Relaxed crystal structures

Au3SbSe4 (Pm-3m), relaxed in r2SCAN+rVV10:
{"group": "Pm-3m", "cell": {"a": 5.526}, "sites": [["Au", "3c", 0, 0.5, 0.5], ["Sb", "1b", 0.5, 0.5, 0.5], ["Se", "1a", 0, 0, 0], ["Se", "3d", 0.5, 0, 0]]}

Au3SbSe4 (P21/m), relaxed in r2SCAN+rVV10:
{"group": "P2_1/m", "cell": {"a": 7.621, "b": 3.842, "c": 13.322, "beta": 100.86}, "sites": [["Au", "2e", 0.7513, 0.25, 0.0007], ["Au", "2e", 0.6884, 0.75, 0.2365], ["Au", "2e", 0.8136, 0.75, 0.7635], ["Sb", "2e", 0.7476, 0.25, 0.4953], ["Se", "2e", 0.885, 0.75, 0.1136], ["Se", "2e", 0.6186, 0.75, 0.8877], ["Se", "2e", 0.5209, 0.75, 0.3763], ["Se", "2e", 0.9701, 0.75, 0.6188]]}

Au3SbSe4 (C2/m), no spin, relaxed in r2SCAN+rVV10:
{"group": "C2/m", "cell": {"a": 8.107, "b": 3.785, "c": 25.779, "beta": 94.79}, "sites": [["Au", "2a", 0, 0, 0], ["Au", "2d", 0, 0.5, 0.5], ["Au", "4i", 0.4214, 0, 0.12], ["Au", "4i", 0.8508, 0, 0.3811], ["Sb", "4i", 0.8498, 0, 0.2477], ["Se", "4i", 0.6219, 0, 0.0548], ["Se", "4i", 0.2099, 0, 0.1815], ["Se", "4i", 0.627, 0, 0.3116], ["Se", "4i", 0.0888, 0, 0.4444]]}

Au3SbSe4 (C2/c), relaxed in r2SCAN+rVV10:
{"group": "C2/c", "cell": {"a": 12.989, "b": 4.533, "c": 13.47, "beta": 94.26}, "sites": [["Au", "4a", 0, 0, 0], ["Au", "8f", 0.2457, 0.4103, 0.1178], ["Sb", "4e", 0, 0.4189, 0.25], ["Se", "8f", 0.1169, 0.045, 0.1581], ["Se", "8f", 0.8679, 0.2966, 0.0802]]}

Au3SbSe4 (P-1), relaxed in r2SCAN+rVV10:
{"group": "P-1", "cell": {"a": 6.461, "b": 4.574, "c": 14.048, "alpha": 102.7, "beta": 96.83, "gamma": 76.19}, "sites": [["Au", "1d", 0.5, 0, 0], ["Au", "1f", 0.5, 0, 0.5], ["Au", "2i", 0.9958, 0.2381, 0.1232], ["Au", "2i", 0.4883, 0.467, 0.235], ["Sb", "2i", 1.0099, 0.7192, 0.3831], ["Se", "2i", 0.2263, 0.7594, 0.0345], ["Se", "2i", 0.2286, 0.2139, 0.2778], ["Se", "2i", 0.7589, 0.7211, 0.205], ["Se", "2i", 0.7285, 0.496, 0.4467]]}

Au3SbSe4 (P-1), relaxed in r2SCAN+rVV10:
{"group": "P-1", "cell": {"a": 6.474, "b": 4.565, "c": 28.042, "alpha": 102.57, "beta": 96.64, "gamma": 76.4}, "sites": [["Au", "1d", 0.5, 0, 0], ["Au", "1f", 0.5, 0, 0.5], ["Au", "2i", 0.991, 0.2514, 0.0605], ["Au", "2i", 0.4849, 0.5048, 0.1222], ["Au", "2i", 0.9764, 0.7426, 0.1826], ["Au", "2i", 0.468, 0.9714, 0.2385], ["Au", "2i", 0.4739, 0.5027, 0.3708], ["Sb", "2i", -0.0111, 0.2247, 0.3129], ["Sb", "2i", 0.9551, 0.7932, 0.4287], ["Se", "2i", 0.2268, 0.7674, 0.0193], ["Se", "2i", 0.2115, 0.2646, 0.1398], ["Se", "2i", 0.7595, 0.736, 0.103], ["Se", "2i", 0.2069, 0.7204, 0.2602], ["Se", "2i", 0.7391, 0.2252, 0.2234], ["Se", "2i", 0.7048, 1, 0.3441], ["Se", "2i", 0.2471, 1.0071, 0.398], ["Se", "2i", 0.7577, 0.2857, 0.485]]}

Au3SbSe4 (P2/c), relaxed in r2SCAN+rVV10:
{"group": "P2/c", "cell": {"a": 7.018, "b": 4.511, "c": 14.749, "beta": 113.54}, "sites": [["Au", "2a", 0, 0, 0], ["Au", "4g", 0.423, -0.0637, 0.1431], ["Sb", "2e", 0, -0.0574, 0.25], ["Se", "4g", 0.1268, 0.6317, 0.1342], ["Se", "4g", 0.6952, 0.2379, 0.1316]]}

Au3SbSe4 (P-1), relaxed in r2SCAN+rVV10:
{"group": "P-1", "cell": {"a": 7.268, "b": 6.862, "c": 8.858, "alpha": 119.59, "beta": 99.65, "gamma": 83.18}, "sites": [["Au", "1a", 0, 0, 0], ["Au", "1g", 0, 0.5, 0.5], ["Au", "2i", 0.2673, 0.3962, 0.8721], ["Au", "2i", 0.5342, 0.7512, 0.7738], ["Sb", "2i", 0.753, 0.1205, 0.6108], ["Se", "2i", 0.566, 0.2441, 0.9728], ["Se", "2i", 0.9745, 0.5886, 0.8036], ["Se", "2i", 0.1383, 0.0026, 0.6981], ["Se", "2i", 0.3871, 0.2728, 0.4936]]}

Au3SbSe4 (C2/c), no spin, relaxed in r2SCAN+rVV10:
{"group": "C2/c", "cell": {"a": 12.635, "b": 4.538, "c": 40.955, "beta": 94.63}, "sites": [["Au", "4a", 0, 0, 0], ["Au", "8f", 0.2468, 0.4589, 0.0396], ["Au", "8f", 0.991, 0.3869, 0.0798], ["Au", "8f", 0.2334, 0.8159, 0.1179], ["Au", "8f", 0.7415, 0.8071, 0.2053], ["Sb", "8f", 0.9839, 0.7971, 0.1623], ["Sb", "4e", 0, 0.3384, 0.25], ["Se", "8f", 0.1177, 0.073, 0.0517], ["Se", "8f", 0.8769, 0.3362, 0.0267], ["Se", "8f", 0.1095, 0.4322, 0.1329], ["Se", "8f", 0.857, 0.7048, 0.1039], ["Se", "8f", 0.8622, 0.4196, 0.1898], ["Se", "8f", 0.1261, 0.7007, 0.2222]]}

Au3SbSe4 (P-1), relaxed in r2SCAN+rVV10:
{"group": "P-1", "cell": {"a": 3.833, "b": 4.381, "c": 25.403, "alpha": 86.21, "beta": 94.22, "gamma": 113.53}, "sites": [["Au", "1a", 0, 0, 0], ["Au", "1f", 0.5, 0, 0.5], ["Au", "2i", 0.413, 0.7267, 0.1194], ["Au", "2i", 0.8267, 0.4666, 0.2406], ["Sb", "2i", 0.2333, 0.2227, 0.3692], ["Se", "2i", 0.7983, 0.5308, 0.0638], ["Se", "2i", 1.029, 0.9241, 0.1749], ["Se", "2i", 0.6201, -0.0106, 0.3029], ["Se", "2i", 1.0004, 0.7126, 0.4337]]}
